Relaxed point defects in RbKSn2 (I41/acd)

Each is one defect in a periodic cell, named by the atoms that it adds and removes. Nearby atoms may have rearranged, and its site needn't be the most stable one. Unless it was free, the lattice is the bulk crystal's, which may come from another functional.

One Sn vacancy (K16Rb16Sn31, charge -2), relaxed in r2SCAN+rVV10:
63
Lattice="-11.5855 0 0 0 -11.5855 0 0 0 18.7238" pbc="T T T"
Sn -6.553 -9.966 1.276
Sn -5.079 -7.415 1.295
Sn -10.819 -4.132 1.305
Sn -0.692 -1.554 1.293
K -10.215 -10.023 2.299
K -1.466 -7.192 2.295
K -7.217 -4.335 2.309
K -4.347 -1.439 2.29
Sn -4.529 -9.428 3.394
Sn -7.104 -7.948 3.379
Sn -1.255 -3.57 3.381
Sn -10.267 -2.118 3.406
Rb -7.426 -11.569 4.663
Rb -1.628 -11.559 4.681
Rb -9.984 -5.808 4.66
Rb -4.163 -5.793 4.652
Sn -4.523 -2.146 5.94
Sn -10.321 -9.437 5.993
Sn -1.302 -7.936 5.974
Sn -7.08 -3.646 5.954
K -4.372 -10.113 7.036
K -7.233 -7.261 7.02
K -1.423 -4.32 7.016
K -10.161 -1.458 7.026
Sn -5.04 -4.17 8.042
Sn -6.551 -1.617 8.036
Sn -0.763 -9.962 8.077
Sn -10.853 -7.412 8.087
Rb -8.682 -10.304 9.388
Rb -2.901 -7.063 9.384
Rb -8.685 -4.541 9.367
Rb -2.907 -1.266 9.363
Sn -6.556 -7.417 10.621
Sn -0.733 -4.19 10.597
Sn -10.87 -1.599 10.599
Sn -5.003 -9.957 10.656
K -7.232 -1.459 11.737
K -1.423 -10.104 11.777
K -10.16 -7.282 11.809
K -4.369 -4.378 11.75
Sn -7.043 -9.434 12.721
Sn -10.296 -3.643 12.691
Sn -1.285 -2.181 12.69
Sn -4.473 -7.962 12.768
Rb -10.01 -11.556 14.048
Rb -1.572 -5.889 14.04
Rb -4.11 -11.561 14.104
Rb -7.451 -5.887 14.117
Sn -4.537 -3.656 15.349
Sn -1.274 -9.461 15.369
Sn -10.255 -8.077 15.443
Sn -7.117 -2.137 15.356
K -7.152 -10.044 16.307
K -10.252 -4.472 16.332
K -1.45 -1.559 16.331
K -4.25 -7.262 16.354
Sn -6.559 -4.197 17.424
Sn -5.066 -1.627 17.432
Sn -0.742 -7.414 17.458
Rb -2.835 -10.282 18.679
Rb -8.752 -7.073 18.697
Rb -2.872 -4.518 18.703
Rb -8.693 -1.262 18.668

One interstitial Rb atom (K16Rb17Sn32, charge +1), relaxed in r2SCAN+rVV10:
65
Lattice="-11.5855 0 0 0 -11.5855 0 0 0 18.7238" pbc="T T T"
Sn -6.428 -9.836 1.119
Sn -4.963 -7.282 1.178
Sn -0.704 -1.541 1.231
Sn -10.757 -4.065 1.253
K -1.397 -7.033 2.129
Rb -9.963 -9.925 2.176
K -4.3 -1.394 2.222
K -7.161 -4.214 2.308
Sn -6.996 -7.816 3.23
Sn -4.494 -9.34 3.266
Sn -1.235 -3.591 3.308
Sn -10.298 -2.047 3.367
K -1.417 -10.688 3.662
Rb -7.312 -11.549 4.551
Rb -9.922 -5.793 4.616
Rb -4.079 -5.782 4.58
Sn -4.572 -2.18 5.795
Sn -1.195 -8.012 5.908
Sn -10.27 -9.59 5.975
Sn -7.04 -3.716 5.981
Rb -1.263 -1.279 6.128
K -4.291 -10.123 6.927
K -7.135 -7.312 6.92
K -1.326 -4.66 7.075
K -9.68 -1.499 7.07
Sn -4.883 -4.212 7.935
Sn -10.743 -7.472 7.985
Sn -6.387 -1.677 8.05
Sn -0.689 -9.963 8.104
Rb -8.591 -10.308 9.345
Rb -8.595 -4.565 9.326
Rb -2.843 -7.125 9.358
Rb -2.972 -1.278 9.482
Sn -10.819 -1.595 10.514
Sn -4.999 -9.949 10.617
Sn -6.486 -7.392 10.592
Sn -0.696 -4.166 10.572
K -10.115 -7.253 11.627
K -4.328 -4.343 11.629
K -1.391 -10.101 11.681
K -7.191 -1.451 11.675
Sn -10.227 -3.611 12.613
Sn -7.04 -9.396 12.684
Sn -4.483 -7.927 12.706
Sn -1.202 -2.131 12.658
Rb -9.931 -11.536 13.936
Rb -1.582 -5.727 13.946
Rb -4.135 -11.54 13.986
Rb -7.369 -5.74 13.978
Sn -1.236 -9.337 15.212
Sn -10.259 -7.875 15.224
Sn -4.494 -3.567 15.257
Sn -7.056 -2.081 15.28
K -7.204 -10.045 16.263
K -4.328 -7.162 16.284
K -10.121 -4.233 16.274
K -1.397 -1.378 16.281
Sn -10.811 -9.896 17.304
Sn -0.702 -7.324 17.302
Sn -5.019 -1.531 17.343
Sn -6.49 -4.089 17.375
Rb -2.907 -10.209 18.501
Rb -8.627 -6.945 18.559
Rb -2.835 -4.398 18.597
Rb -8.649 -1.192 18.645

One interstitial K atom (K17Rb16Sn32, charge +1), relaxed in r2SCAN+rVV10:
65
Lattice="-11.5855 0 0 0 -11.5855 0 0 0 18.7238" pbc="T T T"
Rb -2.897 -4.505 0.052
Sn -6.555 -9.938 1.251
Sn -5.007 -7.457 1.328
Sn -10.715 -4.188 1.325
Sn -0.661 -1.659 1.288
K -7.028 -1.622 1.94
K -10.147 -10.111 2.34
K -1.383 -7.272 2.333
K -7.272 -4.797 2.365
K -3.862 -1.461 2.515
Sn -4.477 -9.549 3.342
Sn -1.109 -3.639 3.439
Sn -10.181 -2.108 3.368
Sn -7.002 -8.03 3.452
Rb -4.125 -5.779 4.676
Rb -1.504 -11.558 4.771
Rb -9.944 -5.797 4.762
Rb -7.434 -11.353 4.956
Sn -7.073 -3.549 5.862
Sn -10.326 -9.371 6.038
Sn -1.302 -7.893 6.015
Sn -4.509 -2.076 5.972
K -4.319 -10.047 7.042
K -7.22 -7.181 7.087
K -1.45 -4.288 7.06
K -10.176 -1.448 7.052
Sn -5.072 -4.156 7.988
Sn -6.56 -1.607 8.045
Sn -0.757 -9.901 8.126
Sn -10.881 -7.34 8.112
Rb -8.728 -10.251 9.409
Rb -2.948 -7.007 9.394
Rb -8.712 -4.454 9.354
Rb -2.95 -1.23 9.366
Sn -10.9 -1.574 10.642
Sn -5.091 -9.903 10.669
Sn -6.591 -7.345 10.696
Sn -0.788 -4.133 10.655
K -1.498 -10.067 11.705
K -10.198 -7.19 11.702
K -4.436 -4.27 11.715
K -7.293 -1.399 11.681
Sn -10.356 -3.589 12.745
Sn -1.336 -2.096 12.725
Sn -7.119 -9.385 12.763
Sn -4.564 -7.906 12.78
Rb -4.235 -11.566 14.038
Rb -10.028 -11.513 13.976
Rb -1.7 -5.746 14.001
Rb -7.454 -5.758 14.068
Sn -1.37 -9.384 15.307
Sn -10.39 -7.926 15.275
Sn -7.075 -2.146 15.333
Sn -4.541 -3.64 15.467
K -7.235 -10.082 16.346
K -10.251 -4.412 16.326
K -1.541 -1.445 16.326
K -4.416 -7.231 16.403
Sn -10.93 -9.884 17.402
Sn -0.827 -7.344 17.369
Sn -6.634 -4.12 17.504
Sn -5.127 -1.576 17.512
Rb -9.182 -1.268 18.17
Rb -2.897 -10.316 18.685
Rb -8.715 -7.125 18.655

One interstitial Sn atom (K16Rb16Sn33, charge +2), relaxed in r2SCAN+rVV10:
65
Lattice="-11.5855 0 0 0 -11.5855 0 0 0 18.7238" pbc="T T T"
Sn -6.203 -8.856 0.335
Sn -6.32 -11.444 1.352
Sn -10.859 -4.185 1.391
Sn -0.834 -1.679 1.426
Sn -4.898 -6.706 1.59
K -10.075 -10.223 2.295
K -1.324 -7.283 2.341
K -7.389 -4.064 2.46
K -4.233 -2.269 2.594
Sn -4.568 -9.487 2.898
Sn -7.11 -8.04 3.088
Sn -10.329 -2.143 3.447
Sn -1.227 -3.74 3.518
Rb -1.694 -0.011 4.686
Rb -9.948 -5.845 4.754
Rb -7.447 -0.072 4.839
Rb -4.137 -5.827 4.967
Sn -10.334 -9.477 5.975
Sn -1.322 -8.007 5.981
Sn -7.064 -3.69 6.055
Sn -4.522 -2.174 6.117
K -7.308 -7.277 7.127
K -1.42 -4.329 7.131
K -10.225 -1.504 7.073
K -4.346 -10.193 7.152
Sn -0.747 -10.038 8.068
Sn -10.914 -7.462 8.081
Sn -5.08 -4.197 8.191
Sn -6.595 -1.661 8.151
Rb -8.733 -10.343 9.396
Rb -2.907 -7.099 9.421
Rb -8.75 -4.542 9.394
Rb -2.923 -1.311 9.439
Sn -5.063 -9.969 10.697
Sn -6.57 -7.41 10.682
Sn -0.765 -4.208 10.696
Sn -10.896 -1.645 10.67
K -1.462 -10.136 11.686
K -10.182 -7.274 11.687
K -4.385 -4.33 11.757
K -7.275 -1.49 11.752
Sn -7.131 -9.454 12.724
Sn -4.579 -7.958 12.803
Sn -10.317 -3.661 12.759
Sn -1.309 -2.182 12.779
Rb -1.675 -5.822 13.993
Rb -10.036 -0.01 13.969
Rb -4.236 -11.582 14.094
Rb -7.436 -5.83 14.127
Sn -1.313 -9.468 15.279
Sn -10.38 -7.948 15.269
Sn -4.529 -3.546 15.547
Sn -7.156 -2.219 15.532
K -7.415 -10.194 16.14
K -10.269 -4.36 16.284
K -4.372 -7.279 16.36
K -1.44 -1.433 16.352
Sn -0.848 -7.446 17.347
Sn -10.848 -9.935 17.383
Sn -6.509 -4.23 17.643
Sn -5.204 -1.57 17.69
Rb -9.113 -1.434 18.539
Rb -9.033 -6.86 18.637
Rb -2.639 -4.449 18.583
Rb -2.712 -10.431 18.658

One interstitial Sn atom (K16Rb16Sn33, charge -2), relaxed in r2SCAN+rVV10:
65
Lattice="-11.5855 0 0 0 -11.5855 0 0 0 18.7238" pbc="T T T"
Rb -8.573 -7.136 0.193
Sn -0.715 -1.745 1.326
Sn -10.782 -4.28 1.415
Sn -7.041 -10.377 1.737
Sn -5.057 -6.712 1.78
K -1.49 -7.241 2.294
K -4.387 -1.506 2.265
K -10.405 -10.19 2.386
K -7.227 -4.039 2.487
Sn -4.426 -9.437 2.855
Sn -1.304 -3.728 3.408
Sn -10.336 -2.195 3.464
Sn -6.938 -8.07 3.7
Rb -9.926 -5.869 4.714
Rb -1.676 -0.073 4.675
Rb -7.522 -0.047 4.9
Rb -4.15 -5.78 4.96
Sn -10.318 -9.453 6.022
Sn -1.294 -7.986 5.95
Sn -4.579 -2.14 6.011
Sn -7.145 -3.674 6.115
K -4.419 -10.057 6.834
K -1.396 -4.315 7.03
K -10.233 -1.51 7.093
K -7.315 -7.225 7.177
Sn -0.817 -10.018 8.037
Sn -10.91 -7.43 8.087
Sn -6.568 -1.594 8.132
Sn -5.061 -4.128 8.159
Rb -2.905 -7.068 9.342
Rb -8.731 -10.307 9.375
Rb -8.715 -4.519 9.428
Rb -2.913 -1.262 9.351
Sn -5.062 -9.958 10.565
Sn -0.717 -4.182 10.648
Sn -6.549 -7.382 10.659
Sn -10.824 -1.594 10.671
K -1.431 -10.109 11.623
K -7.185 -1.463 11.726
K -10.16 -7.283 11.76
K -4.307 -4.324 11.757
Sn -7.073 -9.444 12.679
Sn -4.491 -7.973 12.674
Sn -1.301 -2.128 12.699
Sn -10.312 -3.616 12.781
Rb -1.535 -5.807 14.018
Rb -9.904 -0.001 13.991
Rb -4.13 -11.482 14.128
Rb -7.304 -5.808 14.093
Sn -1.083 -9.386 15.186
Sn -7.004 -2.192 15.33
Sn -10.094 -7.902 15.37
Sn -4.422 -3.637 15.367
K -4.149 -7.21 16.128
K -7.222 -10.198 16.208
K -1.319 -1.572 16.261
K -9.992 -4.422 16.47
Sn -10.665 -9.978 17.337
Sn -0.641 -7.462 17.38
Sn -5.017 -1.581 17.423
Sn -6.429 -4.227 17.459
Rb -2.424 -10.594 18.51
Sn -5.386 -8.883 18.665
Rb -2.809 -4.522 18.669
Rb -8.743 -1.382 18.667

One interstitial Sn atom (K16Rb16Sn33, charge -4), relaxed in r2SCAN+rVV10:
65
Lattice="-11.5855 0 0 0 -11.5855 0 0 0 18.7238" pbc="T T T"
Rb -2.847 -4.434 0.002
Rb -8.732 -1.234 0.032
Sn -10.684 -4.448 1.305
Sn -0.69 -1.422 1.312
Sn -6.554 -9.874 1.431
Sn -5.116 -7.313 1.426
K -1.306 -7.164 2.099
Sn -1.696 -10.422 2.214
K -7.247 -4.379 2.344
K -4.198 -1.321 2.32
K -10.036 -10.005 2.591
Sn -1.18 -3.67 3.248
Sn -4.251 -9.417 3.311
Sn -10.197 -2.243 3.259
Sn -7.278 -7.823 3.425
Rb -4.114 -5.84 4.649
Rb -7.319 -11.553 4.672
Rb -10.032 -5.798 4.716
Rb -1.358 -0.465 5.129
Sn -1.18 -8.138 5.88
Sn -7.092 -3.677 6.039
Sn -4.515 -2.214 5.983
Sn -10.181 -9.481 6.192
K -4.29 -10.101 6.872
K -1.386 -4.43 6.928
K -7.251 -7.265 7.004
K -10.005 -1.517 7.012
Sn -5 -4.245 8.071
Sn -6.476 -1.66 8.124
Sn -0.711 -9.987 8.175
Sn -10.863 -7.389 8.153
Rb -2.864 -7.107 9.319
Rb -2.87 -1.281 9.331
Rb -8.653 -10.305 9.415
Rb -8.684 -4.546 9.369
Sn -0.723 -4.158 10.625
Sn -10.815 -1.6 10.641
Sn -5.014 -9.947 10.671
Sn -6.547 -7.403 10.663
K -1.418 -10.11 11.708
K -10.165 -7.273 11.699
K -4.344 -4.324 11.668
K -7.221 -1.44 11.725
Sn -10.302 -3.646 12.739
Sn -1.265 -2.117 12.723
Sn -7.056 -9.415 12.774
Sn -4.496 -7.916 12.754
Rb -7.46 -5.798 14.032
Rb -1.607 -5.765 13.976
Rb -10.007 -11.555 14.088
Rb -4.182 -11.555 14.065
Sn -1.295 -9.408 15.244
Sn -10.289 -7.989 15.247
Sn -4.554 -3.583 15.264
Sn -7.144 -2.113 15.322
K -4.408 -7.094 16.369
K -10.171 -4.356 16.41
K -7.359 -10.087 16.468
K -1.418 -1.384 16.519
Sn -0.796 -7.264 17.197
Sn -6.574 -4.206 17.349
Sn -5.114 -1.642 17.415
Sn -11.11 -9.863 17.605
Rb -3.477 -10.017 18.156
Rb -8.685 -7.154 18.694

One interstitial Sn atom (K16Rb16Sn33, charge +1, atomic moments summing to 0.5 μB), relaxed in r2SCAN+rVV10:
65
Lattice="-11.5855 0 0 0 -11.5855 0 0 0 18.7238" pbc="T T T"
Sn -6.317 -8.851 0.383
Sn -6.333 -11.483 1.394
Sn -10.853 -4.177 1.386
Sn -0.815 -1.663 1.42
Sn -4.711 -6.876 1.666
K -9.955 -10.223 2.237
K -1.264 -7.289 2.393
K -7.29 -4.095 2.369
K -4.193 -2.216 2.621
Sn -4.616 -9.553 3.057
Sn -7.088 -7.972 3.122
Sn -10.277 -2.121 3.41
Sn -1.185 -3.711 3.54
Rb -1.658 -11.579 4.672
Rb -9.913 -5.824 4.736
Rb -7.427 -0.081 4.833
Rb -4.12 -5.826 4.972
Sn -10.331 -9.472 5.972
Sn -1.309 -7.987 6.008
Sn -7.045 -3.689 6.049
Sn -4.504 -2.176 6.141
K -10.212 -1.514 7.036
K -4.341 -10.187 7.097
K -7.293 -7.292 7.075
K -1.418 -4.334 7.131
Sn -0.737 -10.024 8.083
Sn -10.881 -7.454 8.084
Sn -5.08 -4.203 8.206
Sn -6.591 -1.662 8.155
Rb -8.732 -10.35 9.391
Rb -2.907 -7.103 9.431
Rb -8.744 -4.545 9.39
Rb -2.922 -1.296 9.438
Sn -5.073 -9.968 10.689
Sn -6.576 -7.408 10.67
Sn -0.787 -4.208 10.696
Sn -10.899 -1.652 10.661
K -1.475 -10.137 11.705
K -10.186 -7.272 11.688
K -4.404 -4.318 11.78
K -7.286 -1.484 11.753
Sn -7.142 -9.447 12.719
Sn -10.327 -3.667 12.745
Sn -4.59 -7.956 12.799
Sn -1.312 -2.177 12.777
Rb -1.707 -5.82 14.012
Rb -10.045 -0.01 13.983
Rb -7.45 -5.833 14.12
Rb -4.262 0.001 14.095
Sn -1.375 -9.471 15.3
Sn -10.424 -7.968 15.258
Sn -7.144 -2.188 15.426
Sn -4.525 -3.565 15.504
K -7.417 -10.202 16.185
K -10.274 -4.345 16.267
K -4.447 -7.271 16.434
K -1.506 -1.43 16.381
Sn -10.891 -9.948 17.38
Sn -0.875 -7.445 17.352
Sn -6.557 -4.22 17.521
Sn -5.233 -1.569 17.621
Rb -9.084 -1.447 18.485
Rb -9.05 -6.837 18.603
Rb -2.701 -4.457 18.63
Rb -2.789 -10.397 18.708

One interstitial Sn atom (K16Rb16Sn33, charge -1, atomic moments summing to 0.5 μB), loosely relaxed in r2SCAN+rVV10:
65
Lattice="-11.5855 0 0 0 -11.5855 0 0 0 18.7238" pbc="T T T"
Rb -8.583 -7.139 0.15
Sn -0.718 -1.74 1.346
Sn -10.785 -4.267 1.425
Sn -6.977 -10.386 1.744
Sn -5.091 -6.72 1.756
K -1.516 -7.224 2.288
K -4.384 -1.52 2.276
K -10.358 -10.199 2.369
K -7.225 -4.026 2.471
Sn -4.428 -9.417 2.933
Sn -1.301 -3.725 3.432
Sn -10.329 -2.192 3.478
Sn -6.946 -8.077 3.69
Rb -9.92 -5.874 4.706
Rb -1.682 -0.064 4.683
Rb -4.163 -5.789 4.945
Rb -7.52 -0.04 4.903
Sn -10.332 -9.461 6.015
Sn -1.299 -7.973 5.965
Sn -4.586 -2.147 6.011
Sn -7.116 -3.666 6.108
K -4.444 -10.049 6.849
K -1.411 -4.325 7.03
K -10.21 -1.492 7.075
K -7.31 -7.234 7.158
Sn -0.811 -10.001 8.056
Sn -10.902 -7.452 8.103
Sn -6.561 -1.596 8.143
Sn -5.052 -4.132 8.165
Rb -2.909 -7.057 9.343
Rb -2.911 -1.253 9.349
Rb -8.721 -10.313 9.385
Rb -8.702 -4.519 9.42
Sn -5.059 -9.954 10.552
Sn -6.546 -7.384 10.643
Sn -0.727 -4.168 10.644
Sn -10.826 -1.615 10.658
K -1.442 -10.113 11.652
K -10.132 -7.269 11.745
K -7.168 -1.47 11.74
K -4.325 -4.317 11.761
Sn -4.48 -7.959 12.65
Sn -7.032 -9.432 12.694
Sn -1.298 -2.126 12.697
Sn -10.313 -3.623 12.774
Rb -1.535 -5.804 14.015
Rb -9.892 -0.011 13.974
Rb -4.14 -11.489 14.136
Rb -7.305 -5.816 14.106
Sn -1.108 -9.411 15.209
Sn -10.129 -7.92 15.326
Sn -7.013 -2.197 15.34
Sn -4.433 -3.636 15.366
K -4.147 -7.205 16.113
K -7.219 -10.208 16.19
K -1.323 -1.577 16.271
K -9.996 -4.424 16.468
Sn -10.671 -9.983 17.315
Sn -0.64 -7.464 17.372
Sn -5.027 -1.591 17.431
Sn -6.427 -4.225 17.468
Rb -2.443 -10.581 18.541
Sn -5.402 -8.875 18.641
Rb -2.807 -4.521 18.675
Rb -8.745 -1.377 18.669

Rb in place of one Sn atom (K16Rb17Sn31, charge +1, atomic moments summing to 0.8 μB), loosely relaxed in r2SCAN+rVV10:
64
Lattice="-11.5855 0 0 0 -11.5855 0 0 0 18.7238" pbc="T T T"
Rb -8.355 -1.518 0.287
Sn -6.741 -9.892 1.22
Sn -5.143 -7.398 1.229
Sn -0.691 -1.496 1.248
Sn -10.835 -4.099 1.284
K -1.521 -7.188 2.27
K -4.34 -1.449 2.324
K -7.18 -4.375 2.423
K -10.154 -10.011 2.842
Sn -4.635 -9.468 3.281
Sn -1.312 -3.524 3.307
Sn -7.127 -7.89 3.361
Sn -10.313 -2.112 3.409
Rb -1.663 -11.555 4.725
Rb -10.003 -5.756 4.702
Rb -4.163 -5.825 4.671
Rb -7.379 -0.012 4.722
Sn -1.221 -7.963 5.941
Sn -4.515 -2.17 5.93
Sn -7.082 -3.642 5.962
Sn -10.24 -9.447 6.172
K -4.379 -10.108 7.028
K -7.246 -7.253 7.036
K -1.434 -4.307 6.989
K -10.145 -1.466 7.043
Sn -5.035 -4.193 8.02
Sn -6.518 -1.629 8.046
Sn -0.773 -9.933 8.122
Sn -10.893 -7.363 8.125
Rb -2.894 -1.274 9.328
Rb -8.666 -10.327 9.41
Rb -2.91 -7.061 9.356
Rb -8.663 -4.517 9.35
Sn -6.524 -7.412 10.649
Sn -0.717 -4.183 10.583
Sn -10.839 -1.618 10.602
Sn -5.015 -9.966 10.658
K -4.356 -4.357 11.626
K -1.429 -10.102 11.709
K -10.141 -7.256 11.702
K -7.187 -1.503 11.708
Sn -7.065 -9.445 12.712
Sn -10.306 -3.644 12.696
Sn -1.287 -2.158 12.66
Sn -4.507 -7.963 12.769
Rb -9.967 -11.563 13.886
Rb -1.63 -5.798 13.943
Rb -7.456 -5.827 14.027
Rb -4.144 -0.024 13.973
Sn -4.64 -3.596 15.223
Sn -1.302 -9.451 15.353
Sn -10.338 -7.983 15.351
Sn -7.193 -2.09 15.413
K -6.924 -10.04 16.224
K -1.586 -1.682 16.21
K -4.305 -7.151 16.326
K -10.184 -4.323 16.323
Sn -0.78 -7.374 17.354
Sn -6.52 -4.198 17.394
Sn -5.041 -1.639 17.39
Rb -10.537 -10.554 18.003
Rb -3.099 -10.285 18.632
Rb -8.715 -6.904 18.674
Rb -2.915 -4.486 18.708

Rb in place of one Sn atom (K16Rb17Sn31, charge +3), relaxed in r2SCAN+rVV10:
64
Lattice="-11.5855 0 0 0 -11.5855 0 0 0 18.7238" pbc="T T T"
Rb -2.974 -4.476 0.047
Rb -8.319 -1.524 0.392
Sn -6.78 -9.87 1.206
Sn -5.16 -7.386 1.247
Sn -0.656 -1.487 1.202
Sn -10.849 -4.124 1.278
K -1.541 -7.189 2.323
K -4.344 -1.457 2.355
K -7.177 -4.377 2.463
K -10.149 -10.067 2.858
Sn -4.673 -9.478 3.278
Sn -1.341 -3.506 3.272
Sn -7.155 -7.888 3.36
Sn -10.326 -2.15 3.404
Rb -1.649 -11.568 4.73
Rb -9.991 -5.756 4.713
Rb -4.164 -5.845 4.682
Rb -7.36 -0.033 4.75
Sn -4.495 -2.186 5.941
Sn -1.167 -7.992 5.954
Sn -7.065 -3.642 5.993
Sn -10.178 -9.47 6.181
K -4.353 -10.128 7.047
K -7.206 -7.253 7.038
K -1.412 -4.317 6.969
K -10.095 -1.487 7.046
Sn -4.987 -4.231 8.006
Sn -0.715 -9.979 8.111
Sn -10.844 -7.39 8.128
Sn -6.466 -1.663 8.102
Rb -2.855 -1.298 9.3
Rb -8.585 -10.34 9.439
Rb -2.84 -7.087 9.37
Rb -8.606 -4.534 9.361
Sn -0.688 -4.161 10.591
Sn -10.761 -1.656 10.619
Sn -4.96 -10.007 10.774
Sn -6.365 -7.431 10.781
K -4.378 -4.308 11.548
K -1.361 -10.134 11.616
K -10.103 -7.235 11.606
K -7.186 -1.551 11.747
Sn -1.233 -2.113 12.67
Sn -7.002 -9.463 12.836
Sn -10.314 -3.686 12.771
Sn -4.399 -8.061 12.973
Rb -9.962 -11.531 13.854
Rb -1.852 -5.549 13.884
Rb -4.17 -0.201 13.917
Rb -7.489 -5.823 14.041
Sn -10.684 -7.817 15.127
Sn -1.632 -9.327 15.181
Sn -4.75 -3.605 15.208
Sn -7.263 -2.059 15.476
K -1.669 -1.765 16.229
K -6.649 -10.143 16.303
K -4.516 -7.072 16.446
K -10.19 -4.205 16.388
Sn -0.91 -7.419 17.244
Sn -6.587 -4.192 17.413
Sn -5.059 -1.676 17.414
Rb -10.516 -10.616 17.767
Rb -3.144 -10.316 18.679
Rb -8.751 -6.897 18.673

Rb in place of one Sn atom (K16Rb17Sn31, charge -1), relaxed in r2SCAN+rVV10:
64
Lattice="-11.5855 0 0 0 -11.5855 0 0 0 18.7238" pbc="T T T"
Rb -8.397 -1.487 0.236
Sn -6.687 -9.915 1.273
Sn -5.131 -7.41 1.272
Sn -10.827 -4.099 1.299
Sn -0.679 -1.502 1.292
K -1.493 -7.229 2.233
K -4.312 -1.437 2.301
K -7.19 -4.4 2.381
K -10.158 -9.995 2.785
Sn -4.585 -9.458 3.339
Sn -1.284 -3.538 3.345
Sn -7.106 -7.916 3.411
Sn -10.286 -2.114 3.437
Rb -1.649 -11.554 4.723
Rb -10.015 -5.791 4.685
Rb -4.144 -5.819 4.663
Rb -7.384 -0.003 4.722
Sn -4.522 -2.164 5.936
Sn -1.258 -7.958 5.962
Sn -7.083 -3.655 5.96
Sn -10.279 -9.451 6.157
K -4.384 -10.1 7.038
K -7.269 -7.26 7.04
K -1.432 -4.306 7.001
K -10.154 -1.464 7.043
Sn -5.039 -4.19 8.031
Sn -6.537 -1.636 8.046
Sn -0.794 -9.941 8.133
Sn -10.902 -7.38 8.142
Rb -2.92 -1.267 9.348
Rb -8.677 -10.321 9.423
Rb -2.923 -7.054 9.373
Rb -8.682 -4.53 9.368
Sn -5.01 -9.953 10.639
Sn -6.563 -7.414 10.606
Sn -0.725 -4.185 10.559
Sn -10.877 -1.591 10.572
K -4.356 -4.392 11.692
K -1.444 -10.08 11.76
K -10.159 -7.268 11.782
K -7.211 -1.487 11.751
Sn -1.304 -2.171 12.637
Sn -7.056 -9.436 12.693
Sn -10.313 -3.626 12.667
Sn -4.497 -7.959 12.752
Rb -10.014 -11.523 13.91
Rb -4.114 -11.566 14.044
Rb -1.559 -5.898 13.97
Rb -7.476 -5.871 14.062
Sn -4.637 -3.617 15.249
Sn -1.31 -9.46 15.332
Sn -10.268 -8.012 15.362
Sn -7.202 -2.092 15.427
K -7 -9.996 16.224
K -1.543 -1.744 16.206
K -4.244 -7.178 16.296
K -10.226 -4.432 16.298
Sn -0.787 -7.343 17.391
Sn -6.54 -4.223 17.4
Sn -5.046 -1.658 17.406
Rb -10.649 -10.516 17.959
Rb -3.051 -10.269 18.6
Rb -8.753 -6.97 18.689
Rb -2.898 -4.506 18.711

Rb in place of one Sn atom (K16Rb17Sn31, charge +2, atomic moments summing to 0.4 μB), relaxed in r2SCAN+rVV10:
64
Lattice="-11.5855 0 0 0 -11.5855 0 0 0 18.7238" pbc="T T T"
Rb -2.963 -4.474 0.016
Rb -8.358 -1.528 0.347
Sn -6.776 -9.886 1.221
Sn -5.169 -7.394 1.239
Sn -0.682 -1.504 1.222
Sn -10.847 -4.122 1.29
K -1.535 -7.189 2.299
K -7.189 -4.383 2.437
K -4.352 -1.458 2.35
K -10.16 -10.043 2.857
Sn -4.672 -9.469 3.29
Sn -1.339 -3.52 3.289
Sn -7.159 -7.887 3.361
Sn -10.331 -2.14 3.412
Rb -1.655 -11.561 4.732
Rb -9.992 -5.755 4.711
Rb -4.164 -5.834 4.676
Rb -7.373 -0.03 4.742
Sn -1.184 -7.98 5.944
Sn -4.496 -2.175 5.943
Sn -7.063 -3.643 5.977
Sn -10.198 -9.461 6.176
K -4.355 -10.121 7.043
K -7.21 -7.256 7.042
K -1.416 -4.313 6.981
K -10.114 -1.476 7.058
Sn -5.005 -4.207 8.02
Sn -0.732 -9.949 8.123
Sn -10.854 -7.373 8.115
Sn -6.489 -1.642 8.07
Rb -2.864 -1.286 9.318
Rb -8.615 -10.327 9.432
Rb -2.862 -7.07 9.364
Rb -8.625 -4.524 9.359
Sn -0.702 -4.171 10.591
Sn -10.787 -1.639 10.614
Sn -4.97 -9.978 10.706
Sn -6.428 -7.415 10.726
K -10.137 -7.223 11.632
K -4.351 -4.342 11.601
K -1.374 -10.118 11.671
K -7.167 -1.538 11.713
Sn -10.298 -3.662 12.725
Sn -1.252 -2.127 12.663
Sn -7.012 -9.451 12.775
Sn -4.422 -8.016 12.866
Rb -9.938 -11.568 13.852
Rb -4.171 -0.126 13.936
Rb -7.491 -5.849 14.041
Rb -1.717 -5.642 13.955
Sn -10.537 -8.025 15.185
Sn -4.714 -3.603 15.215
Sn -1.456 -9.395 15.312
Sn -7.247 -2.083 15.448
K -1.656 -1.706 16.209
K -6.806 -10.102 16.271
K -4.416 -7.096 16.392
K -10.214 -4.289 16.363
Sn -0.876 -7.383 17.325
Sn -6.571 -4.206 17.4
Sn -5.07 -1.665 17.409
Rb -10.535 -10.564 17.935
Rb -3.146 -10.31 18.68
Rb -8.757 -6.923 18.654
